Relaxed structures: Mg3Sr on amorphous HfO2

The learned potential PET-MAD made the oxide and the electrode by melting and quenching. DFT then relaxed the atoms toward forces of 0.1 eV/Å.

A periodic stack of oxide and electrode (Hf42Mg29O84Sr10), relaxed in r2SCAN:
165
Lattice="10.5 0 0 0 10.5 0 0 0 26.208" pbc="T T T"
Hf 3.806 5.349 0.177
Hf 5.383 10.243 0.31
O 8.694 2.605 0.418
O 1.125 1.795 0.841
O 6.853 8.779 0.852
Hf 6.768 6.663 1.065
O 0.071 7.395 1.077
O 8.932 0.208 1.445
O 0.44 4.319 1.471
O 3.145 3.862 1.613
O 2.906 6.504 1.606
O 1.836 9.614 1.588
O 5.311 5.411 1.665
O 4.534 9.29 1.892
Hf 10.336 9.276 1.933
O 6.147 0.9 2.059
O 8.457 6.146 2.215
Hf 8.375 1.91 2.541
Hf 1.625 2.872 2.486
Hf 10.433 5.92 2.505
Hf 3.001 8.298 2.682
Hf 6.799 9.372 2.927
O 6.46 7.386 2.989
O 8.8 8.591 3.127
Hf 3.916 4.994 3.179
O 10.16 2.52 3.267
O 2.768 1.403 3.425
Hf 4.802 1.374 3.542
O 5.134 3.339 3.493
O 1.047 7.406 3.453
O 0.163 10.263 3.724
O 7.941 0.486 3.911
O 7.692 3.224 3.899
O 1.993 4.351 3.957
O 3.95 6.911 3.992
Hf 8.066 6.855 4.248
O 5.265 10.019 4.234
O 9.567 5.327 4.294
O 2.514 9.204 4.554
Hf 1.558 0.533 4.98
O 7.279 8.731 5.049
Hf 9.469 3.337 5.176
O 6.534 5.814 5.236
Hf 9.136 9.864 5.172
Hf 6.202 3.703 5.339
O 4.2 4.646 5.32
O 9.63 7.812 5.433
Hf 1.165 7.873 5.428
O 5.477 1.679 5.515
O 10.181 1.428 5.703
Hf 4.692 6.636 5.85
O 2.367 2.163 6.033
Hf 2.294 4.178 6.136
Hf 6.016 10.056 6.112
O 2.427 6.523 6.307
O 0.675 9.671 6.305
O 7.92 3.372 6.431
O 0.319 4.211 6.432
O 5.181 8.327 6.749
O 7.908 10.457 6.846
Mg 4.028 1.811 7.231
Sr 0.469 0.86 8.068
Mg 10.262 4.846 8.254
Sr 7.291 2.259 8.486
Mg 4.811 4.604 8.514
Mg 2.387 6.541 8.455
Mg 8.038 9.407 8.576
Mg 5.384 7.624 8.666
Mg 2.337 3.544 9.755
Mg 10.117 7.622 9.9
Sr 3.774 10.387 10.22
Mg 9.918 3.011 10.475
Mg 7.389 5.482 10.868
Mg 6.759 8.56 11.033
Mg 8.95 0.172 11.467
Mg 5 3.131 11.634
Sr 3.752 6.464 11.858
Mg 0.031 5.461 12.211
Mg 0.862 8.707 12.508
Mg 8.117 2.979 12.76
Mg 6.03 0.478 13.002
Sr 1.133 1.855 13.192
Mg 6.272 4.93 13.972
Sr 8.227 7.735 13.959
Mg 3.386 9.442 14.107
Mg 1.418 6.604 14.686
Mg 8.43 0.921 15.002
Sr 3.996 2.813 15.558
Mg 9.059 4.037 15.591
Mg 4.5 7.021 15.767
Mg 0.487 9.443 15.759
Mg 5.782 9.893 15.905
Mg 0.271 1.772 17.242
Mg 6.088 4.92 17.317
Mg 6.939 1.959 17.538
Sr 1.874 5.575 18.085
Sr 8.262 8.071 18.126
Sr 2.678 10.185 18.32
Mg 4.668 7.453 18.806
O 5.866 1.361 19.217
Hf 4.472 2.801 19.423
O 8.431 10.137 19.449
O 6.095 8.588 19.706
O 0.304 4.661 19.77
O 7.997 6.47 19.943
O 3.032 4.241 20.025
Hf 1.325 2.94 20.151
O 5.272 6.158 20.168
O 3.065 1.589 20.327
Hf 10.212 10.325 20.286
Hf 6.658 10.404 20.337
O 10.248 1.784 20.713
O 1.739 9.829 20.718
Hf 9.404 5.47 20.918
O 5.444 3.674 20.994
O 10.099 8.207 21.009
Hf 6.585 7.258 21.237
Hf 4.08 5.285 21.501
O 8.678 3.742 21.592
Hf 1.577 7.932 21.574
O 7.46 1.222 21.717
O 5.121 0.119 21.822
Hf 3.18 0.183 21.962
O 2.347 6.12 22.089
O 7.25 9.114 22.059
Hf 6.879 3.072 22.183
O 1.141 3.145 22.271
O 9.911 10.481 22.382
O 8.122 6.67 22.536
O 3.203 8.755 22.544
O 10.415 5.748 22.615
Hf 9.897 2.048 22.741
O 5.109 6.766 22.696
Hf 9.184 8.559 22.988
O 3.576 4.04 23.113
O 0.712 8.237 23.401
Hf 6.623 0.221 23.485
Hf 1.547 4.812 23.497
O 5.607 2.115 23.612
O 2.699 0.965 23.724
O 7.12 4.361 23.696
O 8.135 1.906 23.951
O 9.866 3.72 24.098
Hf 8.847 5.579 24.193
Hf 4.121 7.805 24.216
O 8.212 9.775 24.337
Hf 3.812 2.554 24.506
O 5.287 9.491 24.558
O 0.157 1.417 24.763
O 2.696 6.318 24.803
O 9.258 7.458 24.751
O 2.149 3.603 25.196
O 0.331 5.521 25.228
O 2.567 8.848 25.307
Hf 6.996 3.247 25.364
Hf 0.8 7.56 25.374
Hf 8.956 0.576 25.645
O 6.765 0.99 25.686
O 5.038 3.688 25.721
O 5.139 6.817 25.73
Hf 1.855 0.201 25.801
Hf 0.212 3.344 25.914
O 7.717 5.162 25.958
O 0.024 9.629 25.96
O 3.771 0.99 26.091

A periodic stack of oxide and electrode (Hf42Mg29O84Sr10), relaxed in r2SCAN:
165
Lattice="10.5 0 0 0 10.5 0 0 0 26.0805" pbc="T T T"
O 0.561 1.173 0.07
O 6.434 8.969 0.086
Hf 7.179 0.348 0.212
O 9.014 7.957 0.214
O 4.189 1.322 0.315
Hf 4.972 3.287 0.278
O 6.86 2.257 0.742
O 0.794 5.827 0.843
Hf 2.272 7.472 0.781
O 3.534 9.17 0.921
O 8.905 10.455 1.167
O 6.584 6.904 1.696
Hf 5.232 8.453 1.732
Hf 10.325 1.375 1.947
O 3.637 3.182 1.888
O 9.435 3.345 1.855
O 5.886 4.279 1.948
O 3.814 6.83 1.928
O 1.99 0.608 2.083
O 1.145 8.359 2.15
Hf 9.588 8.6 2.114
O 5.878 10.446 2.06
Hf 3.916 1.179 2.454
Hf 10.392 5.011 2.539
O 9.153 6.552 2.492
Hf 7.346 3.072 2.662
Hf 4.123 4.971 2.785
O 7.986 8.777 3.241
O 10.303 10.314 3.231
O 8.367 1.372 3.336
O 1.926 5.077 3.319
Hf 7.275 6.75 3.632
O 5.827 1.895 3.656
O 0.482 2.33 3.785
O 7.889 4.695 3.792
O 5.666 8.481 3.804
Hf 1.636 9.594 3.8
Hf 6.912 10.412 3.923
O 3.583 10.395 4.105
O 5.476 5.823 4.185
O 0.086 7.996 4.319
O 3.986 3.824 4.542
O 2.726 7.956 4.579
O 10.416 5.065 4.677
Hf 1.857 3.372 4.883
Hf 9.72 1.299 5.123
Hf 1.391 6.504 5.116
Hf 4.507 1.843 5.349
O 8.23 7.071 5.415
Hf 4.363 8.839 5.511
O 8.388 10.208 5.534
O 0.653 10.201 5.606
O 5.734 0.046 5.651
O 8.359 2.666 5.654
Hf 8.658 4.563 5.776
O 2.633 1.906 6.016
Hf 4.801 5.08 5.997
Hf 9.615 8.555 5.984
O 2.671 5.315 6.08
O 4.868 7.134 6.567
O 6.857 5.147 6.668
O 4.927 3.212 6.83
O 0.569 7.282 6.797
O 3.219 9.502 6.925
Mg 1.855 0.432 7.086
Mg 6.93 7.167 7.066
Mg 7.074 10.247 7.266
Mg 0.116 3.067 7.884
Mg 10.192 6.149 8.32
Sr 3.038 7.555 8.357
Mg 7.372 4.7 8.611
Mg 4.419 2.79 8.705
Mg 7.493 1.748 9.392
Mg 4.847 0.036 10.114
Mg 1.893 4.499 10.307
Sr 0.188 0.441 10.365
Sr 7.557 8.207 10.497
Mg 0.481 7.215 11.016
Mg 9.256 4.229 11.058
Mg 5.795 4.293 11.25
Mg 3.142 8.469 12.031
Mg 7.197 1.554 12.214
Sr 3.172 1.809 12.882
Mg 10.104 2.223 13.3
Mg 0.446 9.099 13.345
Mg 5.599 9.568 13.41
Mg 7.748 4.366 13.738
Mg 8.106 7.452 14.068
Sr 0.641 5.568 14.192
Mg 8.486 10.406 14.363
Mg 6 2.047 14.949
Sr 4.887 5.894 14.979
Mg 2.975 8.934 15.288
Mg 0.829 0.526 15.628
Mg 10.08 8.379 16.402
Mg 3.518 1.397 16.584
Sr 8.88 2.566 16.706
Mg 8.081 5.894 16.699
Sr 6.414 9.492 16.892
Mg 5.647 3.341 17.739
Sr 1.442 4.805 18.258
Mg 5.707 6.412 18.834
Sr 2.168 8.908 18.969
O 9.05 2.478 19.131
O 6.694 10.189 19.19
O 1.666 2.746 19.511
Hf 8.273 4.71 19.618
Hf 3.377 1.774 19.733
O 5.257 2.5 19.688
Hf 7.246 1.632 19.765
O 4.522 7.84 19.903
O 0.646 0.201 20.154
O 10.189 4.697 20.236
O 4.785 5.14 20.155
O 1.938 6.21 20.201
O 7.282 6.376 20.184
O 3.622 10.408 20.273
Hf 0.034 2.096 20.471
Hf 5.404 9.625 20.568
O 7.311 3.465 20.902
O 9.517 7.703 20.926
Hf 3.659 6.458 21.12
O 8.9 0.964 21.377
O 6.207 0.81 21.484
Hf 5.289 3.658 21.502
Hf 0.286 6.182 21.517
Hf 10.233 9.547 21.522
O 3.569 2.503 21.691
O 1.448 8.241 21.723
Hf 7.706 7.252 21.994
O 6.019 8.564 22.178
O 0.708 2.413 22.337
O 3.759 4.819 22.473
O 8.859 5.606 22.464
O 8.529 9.21 22.622
O 6.195 5.601 22.757
O 1.259 5.176 22.943
Hf 7.481 1.191 23.016
O 3.84 7.38 22.99
O 6.279 2.896 23.239
Hf 2.388 3.313 23.229
O 0.393 10.053 23.399
O 8.791 2.708 23.659
Hf 7.68 4.406 23.689
Hf 2.048 8.288 23.693
O 0.053 7.335 23.797
O 2.2 1.508 24.247
Hf 0.037 1.672 24.232
Hf 4.506 5.64 24.237
O 7.554 7.676 24.157
Hf 5.424 8.85 24.153
O 6.269 0.208 24.349
O 3.539 9.601 24.31
Hf 9.383 8.88 24.494
O 8.747 0.409 24.707
O 0.697 3.571 24.781
O 3.72 3.832 24.82
Hf 0.377 5.496 24.912
O 2.402 6.579 24.97
O 8.812 5.357 25.215
O 6.261 4.832 25.27
O 5.202 7.181 25.332
O 1.319 8.95 25.575
Hf 2.507 0.274 25.833
Hf 7.304 6.7 25.912

A periodic stack of oxide and electrode (Hf42Mg29O84Sr10), relaxed in r2SCAN:
165
Lattice="10.5 0 0 0 10.5 0 0 0 25.3463" pbc="T T T"
O 6.446 0.315 0.118
O 0.856 0.351 0.218
Hf 0.873 4.157 0.31
O 7.345 2.951 0.599
O 9.493 5.594 0.79
Hf 0.007 7.514 0.971
Hf 5.603 9.166 1.009
O 4.522 2.434 1.076
O 9.226 9.421 1.149
O 1.562 5.979 1.174
O 10.04 2.983 1.315
O 6.929 5.36 1.251
O 4.245 5.989 1.516
O 1.728 8.677 1.515
O 3.803 10.366 1.488
O 7.121 7.75 1.585
Hf 10.068 0.93 1.732
Hf 6.335 1.572 1.729
O 2.154 3.583 1.87
Hf 8.405 4.128 2.017
O 6.789 10.155 2.441
O 1.392 0.97 2.658
Hf 3.281 1.953 2.671
Hf 5.927 6.414 2.704
O 4.828 8.274 2.759
O 7.906 2.2 2.928
Hf 2.866 5.222 2.908
O 9.948 7.575 2.965
Hf 8.231 8.915 3.045
Hf 2.924 9.182 3.078
O 5.174 1.448 3.39
O 2.506 7.189 3.559
O 9.415 10.49 3.55
O 6.784 4.682 3.661
O 9.396 4.744 3.671
O 3.819 3.601 3.775
O 10.1 2.166 4.231
O 3.183 0.393 4.316
O 4.586 5.933 4.254
O 7.392 7.349 4.262
O 1.196 9.187 4.325
O 1.409 5.224 4.377
Hf 0.727 7.234 4.601
Hf 0.879 0.62 4.72
Hf 8.178 1.628 4.905
Hf 8.113 5.514 5.09
O 7.071 10.41 5.124
Hf 0.213 3.816 5.166
Hf 5.277 4.097 5.176
Hf 5.087 0.565 5.274
O 1.82 2.423 5.279
Hf 3.863 7.557 5.347
O 6.249 2.346 5.541
O 8.733 3.57 5.905
O 9.829 6.327 5.873
O 4.837 9.098 6.111
O 6.509 5.319 6.307
O 2.098 7.49 6.258
O 3.953 3.999 6.702
Sr 7.214 8.632 6.746
O 4.058 1.185 6.983
Hf 2.537 2.675 7.132
O 0.834 3.905 7.165
Mg 10.148 10.486 7.544
Sr 2.984 9.542 7.896
Sr 0.836 6.241 7.954
Sr 9.168 3.173 8.292
Sr 5.183 5.323 8.395
Mg 5.059 1.571 8.795
Mg 7.777 0.262 9.623
Mg 0.61 0.634 10.356
Mg 9.571 8.285 10.363
Mg 2.705 7.193 10.786
Mg 6.646 2.944 10.914
Mg 8.178 5.497 10.87
Sr 2.757 3.345 11.213
Mg 3.392 10.411 11.504
Sr 5.998 8.127 11.713
Mg 9.655 2.842 11.929
Mg 0.34 5.692 12.193
Mg 8.792 10.373 12.584
Mg 1.121 8.689 12.884
Mg 5.379 4.372 13.231
Mg 5.993 1.18 13.334
Mg 1.071 1.123 13.426
Mg 8.817 7.483 13.568
Mg 8.236 4.557 13.957
Mg 2.969 6.353 13.98
Mg 3.792 9.44 14.424
Mg 3.524 2.32 14.69
Mg 0.784 3.845 14.893
Mg 8.781 1.716 15.055
Mg 6.964 9.317 15.078
Mg 5.957 6.439 15.209
Mg 6.278 3.317 16.296
Mg 5.053 0.444 16.755
Mg 3.481 4.636 16.755
Sr 1.662 0.615 17.152
Mg 4.321 7.884 17.215
Sr 8.981 5.976 17.357
Sr 8.298 10.298 18.224
O 3.341 3.867 18.694
O 0.259 9.644 18.652
O 0.68 6.201 18.758
O 0.966 2.175 19.046
O 6.729 5.837 19.018
Hf 4.883 2.49 19.094
O 9.426 4.216 19.077
O 8.68 7.838 19.246
O 6.974 2.094 19.339
Hf 1.125 4.227 19.346
O 4.883 7.776 19.299
Hf 4.508 5.62 19.557
Hf 7.563 4.048 19.687
Hf 0.087 7.822 19.729
Hf 4.545 9.796 19.743
O 6.63 9.712 19.998
O 2.711 0.155 20.114
Hf 0.573 0.56 20.213
Hf 6.924 7.532 20.271
O 9.063 0.665 20.457
O 5.427 4.023 20.547
O 2.733 5.417 20.58
O 4.99 1.204 20.845
Hf 7.188 0.985 21.084
O 0.773 9.09 21.116
O 0.659 4.136 21.296
O 7.882 5.535 21.263
O 5.328 6.405 21.397
O 7.581 3.069 21.742
O 10.284 6.819 21.697
O 4.325 9.383 21.892
O 1.212 1.368 21.961
Hf 3.21 0.723 22.108
O 6.998 8.146 22.153
Hf 6.268 4.772 22.405
Hf 9.607 4.882 22.374
O 3.308 3.013 22.465
Hf 2.335 4.802 22.477
Hf 5.165 7.859 22.969
Hf 0.405 8.357 22.953
O 7.403 0.706 23.077
O 3.258 6.602 23.101
O 9.761 9.951 23.238
O 1.907 9.867 23.273
O 9.667 2.928 23.395
O 5.75 3.218 23.707
O 0.642 5.18 23.728
Hf 0.301 1.277 23.784
O 8.014 4.85 23.777
Hf 7.754 2.521 24.026
O 5.813 6.086 23.977
O 3.714 0.81 24.137
Hf 3.926 2.773 24.494
O 9.219 7.732 24.537
Hf 8.191 9.78 24.505
O 1.627 2.591 24.61
O 6.608 8.409 24.629
O 3.024 4.614 24.658
O 1.411 7.825 24.674
Hf 7.554 6.467 25.047
O 4.12 8.36 24.977
O 9.012 1.115 25.094
Hf 3.092 6.552 25.173
Hf 2.505 9.773 25.209

A periodic stack of oxide and electrode (Hf42Mg29O84Sr10), relaxed in r2SCAN:
165
Lattice="10.5 0 0 0 10.5 0 0 0 26.1638" pbc="T T T"
Hf 6.071 4.622 0.006
Hf 10.303 2.83 0.144
O 4.998 0.576 0.226
O 9.67 0.728 0.188
Hf 3.516 2.099 0.183
Hf 3.246 7.493 0.346
O 9.146 8.714 0.286
O 1.492 1.723 0.46
Hf 7.56 7.511 0.937
O 8.515 3.366 0.981
O 9.355 6.224 1.076
O 1.657 6.647 1.249
O 7.386 0.013 1.349
O 4.287 6.095 1.321
O 5.742 3.155 1.54
O 3.104 3.598 1.48
O 3.357 9.155 1.453
O 0.855 9.809 1.8
O 6.988 5.624 1.878
O 5.87 8.142 1.89
Hf 5.268 10.083 1.953
Hf 7.433 2.056 2.072
O 3.61 1.183 2.246
O 0.196 3.578 2.172
Hf 9.404 9.796 2.207
Hf 2.604 5.242 2.416
Hf 9.005 4.904 2.56
O 8.392 8.082 2.791
O 9.008 1.071 3.057
Hf 5.381 5.991 3.138
Hf 2.367 10.288 3.12
Hf 4.401 2.963 3.248
O 5.988 1.204 3.274
O 7.914 3.402 3.488
O 0.099 5.287 3.904
O 4.412 9.762 3.863
O 1.393 1.27 3.969
O 3.366 6.482 4.03
Hf 0.697 3.087 4.1
O 2.634 3.907 4.081
O 9.912 9.491 4.239
O 5.655 4.349 4.309
O 8.198 5.741 4.519
O 5.848 7.374 4.7
Hf 7.808 7.895 4.666
O 2.119 9.032 4.753
O 7.32 9.812 5.034
Hf 8.919 0.692 5.096
O 4.29 2.041 5.161
Hf 5.58 0.547 5.266
O 9.646 2.571 5.268
Hf 3.999 8.187 5.269
Hf 7.346 3.811 5.43
Hf 2.656 5.276 5.71
O 7.195 1.805 5.766
Hf 9.982 5.679 5.834
O 9.3 7.624 6.013
Hf 0.468 8.87 5.958
O 0.993 4.166 6.055
O 1.247 6.809 6.199
O 4.745 9.627 6.45
O 10.133 0.117 6.576
O 3.821 6.731 6.694
O 8.665 4.506 6.843
Mg 4.076 2.791 7.088
Sr 0.041 2.452 7.611
Mg 5.063 5.532 7.803
Mg 2.327 7.273 8.023
Mg 3.696 10.192 8.03
Mg 8.13 5.062 8.73
Mg 0.633 9.533 9.333
Mg 8.109 8.152 9.634
Mg 0.193 6.278 9.864
Mg 2.948 4.712 10.015
Mg 2.642 1.549 10.07
Sr 6.129 2.352 10.161
Mg 5.964 6.015 10.722
Mg 0.107 3.313 10.954
Sr 3.326 8.243 11.093
Mg 9.055 0.418 11.341
Mg 10.305 8.168 12.193
Mg 8.675 5.484 12.329
Mg 6.843 8.468 12.524
Mg 1.325 0.316 12.57
Mg 1.375 5.663 12.569
Mg 2.992 3.157 12.698
Mg 4.444 0.427 13.077
Mg 4.433 6.127 13.534
Mg 10.318 2.748 13.9
Mg 2.182 8.406 14.397
Sr 6.675 2.999 14.667
Mg 7.293 6.584 15.161
Sr 9.295 9.805 15.209
Mg 5.228 9.059 15.528
Sr 2.461 1.465 15.935
Sr 0.229 5.591 15.889
Mg 4.598 5.951 16.622
Mg 9.743 2.239 17.342
Mg 7.555 4.533 17.646
Sr 2.562 8.555 18.026
Mg 2.791 4.214 18.067
Sr 6.212 1.004 18.405
Sr 6.885 7.866 18.547
O 9.048 1.657 19.24
O 0.664 8.962 19.489
O 8.063 4.66 19.589
Hf 0.117 0.34 19.764
O 3.45 4.311 20.039
O 4.135 0.872 20.109
O 6.258 2.635 20.22
O 1.758 6.178 20.233
O 3.828 8.322 20.16
O 6.472 9.64 20.347
Hf 3.998 6.316 20.424
O 5.967 6.329 20.376
O 8.626 7.704 20.526
Hf 8.23 2.901 20.569
Hf 0.228 7.402 20.717
Hf 4.388 2.724 20.929
Hf 1.27 4.225 20.972
O 9.197 10.296 21.087
Hf 7.795 5.887 21.185
Hf 4.605 9.813 21.194
O 9.96 5.569 21.398
O 0.997 0.765 21.517
O 10.129 3.01 21.612
O 2.511 2.768 21.785
Hf 7.742 9.115 21.849
O 7.789 1.734 22.267
O 7.86 4.281 22.393
O 0.845 8.054 22.385
O 3.666 6.525 22.46
O 4.946 3.886 22.556
Hf 9.756 1.093 22.718
O 7.31 7.208 22.705
O 3.171 9.66 22.735
O 4.624 1.243 22.826
O 1.403 4.76 22.896
O 5.84 9.238 22.868
Hf 2.394 1.175 23.095
Hf 6.496 2.788 23.49
Hf 9.905 4.537 23.451
Hf 2.444 7.845 23.468
O 8.681 9.934 23.559
Hf 3.381 4.55 23.867
O 0.686 0.44 24.029
O 9.692 6.385 24.137
Hf 5.96 7.31 24.17
O 9.69 2.595 24.253
O 2.518 2.784 24.431
Hf 4.944 10.325 24.453
O 6.683 1.037 24.602
O 4.894 5.694 24.757
O 4.177 8.326 24.793
O 7.292 3.846 24.892
O 2.377 6.215 24.856
O 3.005 0.358 25.045
O 4.76 3.293 25.194
O 1.451 8.411 25.326
O 6.6 8.882 25.405
Hf 8.06 10.294 25.417
O 0.297 4.564 25.492
O 7.071 6.383 25.551
Hf 0.218 6.583 25.791
Hf 1.11 10.363 25.911

A periodic stack of oxide and electrode (Hf42Mg29O84Sr10), relaxed in r2SCAN:
165
Lattice="10.5 0 0 0 10.5 0 0 0 26.79" pbc="T T T"
Hf 2.207 4.409 0.039
Hf 6.011 3.502 0.071
Hf 1.128 0.967 0.262
Hf 10.424 8.139 0.624
Hf 7.85 0.644 0.707
O 7.894 4.721 0.663
O 9.661 1.713 0.844
O 6.002 1.653 1.132
O 1.31 9.631 1.15
O 0.087 4.318 1.284
O 9.096 9.488 1.338
O 1.53 7.211 1.586
O 6.92 6.835 1.827
O 4.021 9.085 1.761
O 2.482 4.882 1.917
O 6.761 9.677 1.876
O 5.684 4.226 1.962
O 1.415 1.881 2.108
O 9.631 7 2.141
O 7.964 2.808 2.744
Hf 10.058 2.846 2.668
Hf 7.49 5.001 2.793
Hf 0.85 5.668 2.773
Hf 8.089 8.236 2.814
Hf 2.317 8.665 2.796
O 4.039 0.976 2.934
Hf 5.503 2.51 3.009
Hf 5.325 9.884 3.239
O 9.499 4.708 3.6
Hf 2.396 1.807 3.845
O 1.554 10.213 3.842
O 6.425 0.982 4.011
O 9.665 1.481 4.078
O 1.189 3.529 4.132
O 1.447 7.164 4.215
O 3.926 8.702 4.213
O 7.83 6.434 4.275
O 9.244 9.032 4.321
O 4.046 2.977 4.407
O 6.59 3.862 4.43
O 6.552 8.695 4.44
Hf 7.827 2.128 4.997
Hf 10.451 10.477 5.077
O 4.88 5.81 5.538
O 1.497 1.436 5.727
Hf 8.923 5.43 5.673
Hf 4.771 7.696 5.762
Hf 5.044 3.877 6.004
O 8.488 0.317 6.103
O 9.21 3.361 6.055
Hf 7.939 8.833 6.061
Hf 1.104 7.375 6.221
Hf 1.112 3.427 6.328
O 0.494 5.398 6.283
O 9.318 7.308 6.394
O 6.41 2.395 6.469
O 2.986 7.946 6.64
O 0.55 9.308 6.64
O 3.048 3.656 6.773
O 6.145 8.508 7.017
Sr 2.633 10.405 7.473
Sr 8.062 2.308 8.23
Mg 10.036 9.224 8.506
Mg 3.409 3.71 8.799
Mg 6.301 5.263 8.797
Sr 6.389 8.821 9.469
Mg 0.815 2.208 9.612
Sr 10.383 5.764 9.803
Mg 3.755 6.195 10.545
Mg 1.771 8.825 10.565
Mg 9.458 0.221 10.897
Mg 3.611 0.951 11.096
Mg 5.536 3.36 11.34
Mg 6.97 6.01 11.739
Mg 8.941 3.138 11.825
Mg 9.239 8.138 12.435
Mg 1.769 3.773 12.554
Mg 4.301 8.637 12.792
Mg 1.665 6.849 12.96
Mg 4.316 5.469 13.466
Mg 9.601 5.458 13.659
Sr 1.378 0.092 13.791
Sr 7.221 0.279 13.828
Mg 4.197 2.466 14.19
Mg 6.937 4.018 14.2
Mg 6.806 7.172 14.462
Mg 9.798 2.783 15.35
Mg 1.597 5.125 15.546
Mg 9.886 7.991 15.539
Mg 3.306 7.584 15.585
Mg 4.4 10.298 15.793
Mg 4.897 4.996 16.389
Mg 6.331 2.243 16.793
Mg 6.346 8.223 17.379
Mg 1.46 9.43 17.392
Sr 8.697 5.24 17.735
Sr 2.561 2.245 17.815
Sr 9.19 1.067 18.887
Sr 2.757 6.099 19.234
O 7.113 5.148 19.459
O 2.717 1.555 20.124
O 0.324 5.932 20.078
O 9.112 3.344 20.287
Hf 6.765 6.938 20.387
O 4.748 6.771 20.547
O 7.469 0.785 20.612
Hf 1.899 10.273 20.57
O 2.136 8.178 20.738
O 10.274 9.744 20.747
Hf 7.159 3.637 20.783
O 8.616 7.745 20.833
O 5.285 2.639 20.894
O 3.955 9.965 20.897
Hf 0.269 4.142 21.034
Hf 0.12 7.666 21.033
O 6.284 8.898 21.212
Hf 5.612 0.573 21.433
O 2.653 4.626 21.445
Hf 3.26 2.702 21.655
Hf 4.117 8.159 21.744
Hf 8.312 9.682 21.755
O 1.036 2.439 21.926
O 6.987 5.432 21.894
O 1.661 10.329 22.702
O 7.434 3.142 22.788
O 9.227 0.699 22.929
O 4.244 1.339 22.863
O 0.407 5.241 22.927
O 0.224 7.823 23.011
O 6.753 0.213 23.094
O 2.825 7.291 23.247
Hf 2.413 5.179 23.424
O 4.603 5.424 23.432
O 8.302 8.609 23.435
Hf 0.425 1.377 23.54
O 4.972 8.562 23.528
O 2.761 3.172 23.781
Hf 6.542 4.872 23.772
Hf 7.764 1.737 24.221
Hf 1.606 8.862 24.178
O 6.625 6.897 24.441
Hf 9.856 6.501 24.488
Hf 6.727 9.084 24.496
O 9.63 2.562 24.564
O 5.848 2.957 24.704
Hf 4.468 6.951 24.85
Hf 4.098 1.924 24.87
O 8.343 5.05 24.889
O 0.757 0.08 25.151
O 5.299 0.27 25.309
O 2.899 5.696 25.425
O 0.618 7.793 25.509
O 3.166 8.571 25.512
O 7.865 10.473 25.642
O 0.319 5.215 25.675
O 5.622 5.331 25.976
O 8.817 7.433 26.133
O 7.731 2.482 26.209
O 1.128 2.81 26.189
Hf 9.541 3.719 26.282
O 5.704 8.198 26.255
O 3.048 0.813 26.353
O 3.938 3.278 26.515
Hf 7.143 6.517 26.614
Hf 4.255 9.706 26.651
